Relaxed structures: Fm-3m PbSe(100) on Fm-3m RbH(100)

5 cells of PbSe(100) on 5 of RbH(100), with [03-1] along [01-3]; the film is strained by −3.0% and −3.0% in the plane and +0.9% along its normal. The learned potential PET-MAD placed the film on the substrate, for up to three pairs of terminations. DFT then relaxed up to 6 Å on each side of the interface, with the rest of the substrate held and the rest of the film rigid, and the same atoms of each slab alone.

The interface (35 H, 40 Pb, 35 Rb and 40 Se atoms), relaxed in r2SCAN+rVV10:
150
Lattice="4.2148 8.4297 0 -8.4297 4.2148 0 0 0 56" pbc="T T F"
Rb -4.216 4.213 6.594
Rb -0.001 4.213 6.594
Rb -4.216 8.428 6.594
Rb -0.001 8.428 6.594
Rb 4.214 8.428 6.594
H -2.113 2.103 6.668
H -6.328 6.318 6.668
H -2.113 6.318 6.668
H 2.102 6.318 6.668
H -2.113 10.533 6.668
H -0.002 0.002 9.559
Rb -2.098 2.116 9.573
H -4.217 4.217 9.559
H -0.002 4.217 9.559
Rb -6.313 6.33 9.573
Rb -2.098 6.331 9.573
Rb 2.117 6.331 9.573
H -4.217 8.431 9.559
H -0.002 8.431 9.559
Rb -2.098 10.545 9.573
Rb 0 0 12.554
H -2.107 2.107 12.554
Rb -4.215 4.215 12.554
Rb 0 4.215 12.554
H -6.322 6.322 12.554
H -2.107 6.322 12.554
H 2.107 6.322 12.554
Rb -4.215 8.43 12.554
Rb 0 8.43 12.554
H -2.107 10.537 12.554
H 0 0 15.534
Rb -2.107 2.107 15.534
H -4.215 4.215 15.534
H 0 4.215 15.534
Rb -6.322 6.322 15.534
Rb -2.107 6.322 15.534
Rb 2.107 6.322 15.534
H -4.215 8.43 15.534
H 0 8.43 15.534
Rb -2.107 10.537 15.534
Rb 0 0 18.514
H -2.107 2.107 18.514
Rb -4.215 4.215 18.514
Rb 0 4.215 18.514
H -6.322 6.322 18.514
H -2.107 6.322 18.514
H 2.107 6.322 18.514
Rb -4.215 8.43 18.514
Rb 0 8.43 18.514
H -2.107 10.537 18.514
Rb -2.138 2.071 21.4
H -8.368 4.24 21.436
H 0.01 4.204 21.448
Rb 2.154 6.342 21.406
H -0.042 8.381 21.435
Rb -6.354 6.317 21.477
Rb -2.053 6.307 21.516
Rb -2.101 10.524 21.5
H -4.209 4.317 21.604
H -4.207 8.305 21.602
H -2.067 2.081 24.085
H 2.102 6.296 24.095
H -2.09 10.497 24.258
Rb 0.033 4.167 24.443
Rb 4.139 8.336 24.532
Rb 0.114 8.468 24.523
Rb -4.105 4.05 24.692
Rb -4.302 8.543 24.692
H -1.71 6.134 25.322
H -6.655 6.405 25.328
Pb -1.315 5.886 27.471
Pb -7.039 6.627 27.483
Se -1.66 2.887 27.612
Se 1.747 5.397 27.62
Se -4.174 6.25 27.77
Se -0.809 8.786 27.829
Se -3.317 12.141 27.822
Pb 2.151 8.355 27.954
Pb -4.601 3.257 28.095
Pb -3.741 9.243 28.099
Pb -1.565 2.916 30.7
Pb 1.648 5.361 30.708
Pb -4.173 6.245 30.848
Se 2.15 8.353 30.81
Se -4.577 3.276 30.915
Pb -7.538 3.784 30.883
Se -1.242 5.82 30.885
Se -7.105 6.671 30.888
Pb -0.808 8.707 30.887
Se -3.769 9.215 30.918
Se -1.642 2.878 33.973
Pb -4.593 3.299 33.973
Se 1.73 5.407 33.973
Pb -1.221 5.828 33.973
Se -4.171 6.25 33.973
Pb -7.122 6.671 33.973
Pb 2.151 8.357 33.973
Se -0.799 8.778 33.973
Pb -3.75 9.2 33.973
Se -3.328 12.15 33.973
Pb -1.642 2.878 37.074
Se -4.593 3.299 37.074
Pb 1.73 5.407 37.074
Se -1.221 5.828 37.074
Pb -4.171 6.25 37.074
Se -7.122 6.671 37.074
Se 2.151 8.357 37.074
Pb -0.799 8.778 37.074
Se -3.75 9.2 37.074
Pb -3.328 12.15 37.074
Se -1.642 2.878 40.174
Pb -4.593 3.299 40.174
Se 1.73 5.407 40.174
Pb -1.221 5.828 40.174
Se -4.171 6.25 40.174
Pb -7.122 6.671 40.174
Pb 2.151 8.357 40.174
Se -0.799 8.778 40.174
Pb -3.75 9.2 40.174
Se -3.328 12.15 40.174
Pb -1.642 2.878 43.274
Se -4.593 3.299 43.274
Pb 1.73 5.407 43.274
Se -1.221 5.828 43.274
Pb -4.171 6.25 43.274
Se -7.122 6.671 43.274
Se 2.151 8.357 43.274
Pb -0.799 8.778 43.274
Se -3.75 9.2 43.274
Pb -3.328 12.15 43.274
Se -1.639 2.872 46.475
Pb -4.589 3.295 46.477
Se 1.733 5.401 46.475
Pb -1.217 5.824 46.477
Se -4.168 6.244 46.475
Pb -7.118 6.667 46.477
Pb 2.154 8.353 46.477
Se -0.796 8.773 46.475
Pb -3.746 9.195 46.477
Se -3.325 12.145 46.475
Pb -1.642 2.871 49.399
Se -4.59 3.292 49.396
Pb 1.73 5.4 49.399
Se -1.218 5.821 49.396
Pb -4.171 6.243 49.399
Se -7.119 6.664 49.396
Se 2.154 8.35 49.396
Pb -0.799 8.772 49.399
Se -3.747 9.193 49.396
Pb -3.328 12.143 49.399

The strained slab of Fm-3m PbSe(100) alone (40 Pb and 40 Se atoms), relaxed in r2SCAN+rVV10:
80
Lattice="4.2148 8.4297 0 -8.4297 4.2148 0 0 0 34.56" pbc="T T F"
Se -1.64 2.874 6.486
Pb -4.59 3.297 6.545
Se 1.732 5.403 6.486
Pb -1.218 5.826 6.545
Se -4.169 6.246 6.486
Pb -7.119 6.669 6.545
Pb 2.154 8.355 6.545
Se -0.797 8.775 6.486
Pb -3.747 9.197 6.545
Se -3.326 12.147 6.486
Pb -1.64 2.872 9.452
Se -4.59 3.294 9.481
Pb 1.732 5.401 9.452
Se -1.218 5.823 9.481
Pb -4.169 6.244 9.452
Se -7.119 6.666 9.481
Se 2.153 8.352 9.481
Pb -0.797 8.773 9.452
Se -3.747 9.195 9.481
Pb -3.326 12.145 9.452
Se -1.643 2.876 12.634
Pb -4.594 3.298 12.634
Se 1.729 5.405 12.634
Pb -1.222 5.827 12.634
Se -4.172 6.248 12.634
Pb -7.123 6.67 12.634
Pb 2.15 8.356 12.634
Se -0.8 8.777 12.634
Pb -3.751 9.199 12.634
Se -3.329 12.149 12.634
Pb -1.643 2.876 15.734
Se -4.594 3.298 15.734
Pb 1.729 5.405 15.734
Se -1.222 5.827 15.734
Pb -4.172 6.248 15.734
Se -7.123 6.67 15.734
Se 2.15 8.356 15.734
Pb -0.8 8.777 15.734
Se -3.751 9.199 15.734
Pb -3.329 12.149 15.734
Se -1.643 2.876 18.834
Pb -4.594 3.298 18.834
Se 1.729 5.405 18.834
Pb -1.222 5.827 18.834
Se -4.172 6.248 18.834
Pb -7.123 6.67 18.834
Pb 2.15 8.356 18.834
Se -0.8 8.777 18.834
Pb -3.751 9.199 18.834
Se -3.329 12.149 18.834
Pb -1.643 2.876 21.935
Se -4.594 3.298 21.935
Pb 1.729 5.405 21.935
Se -1.222 5.827 21.935
Pb -4.172 6.248 21.935
Se -7.123 6.67 21.935
Se 2.15 8.356 21.935
Pb -0.8 8.777 21.935
Se -3.751 9.199 21.935
Pb -3.329 12.149 21.935
Se -1.64 2.871 25.135
Pb -4.59 3.293 25.138
Se 1.732 5.4 25.135
Pb -1.218 5.822 25.138
Se -4.169 6.243 25.135
Pb -7.119 6.665 25.138
Pb 2.153 8.351 25.138
Se -0.797 8.772 25.135
Pb -3.747 9.194 25.138
Se -3.326 12.143 25.135
Pb -1.643 2.869 28.059
Se -4.591 3.291 28.057
Pb 1.729 5.398 28.059
Se -1.219 5.819 28.057
Pb -4.172 6.241 28.059
Se -7.12 6.662 28.057
Se 2.153 8.348 28.057
Pb -0.8 8.77 28.059
Se -3.748 9.191 28.057
Pb -3.329 12.142 28.059
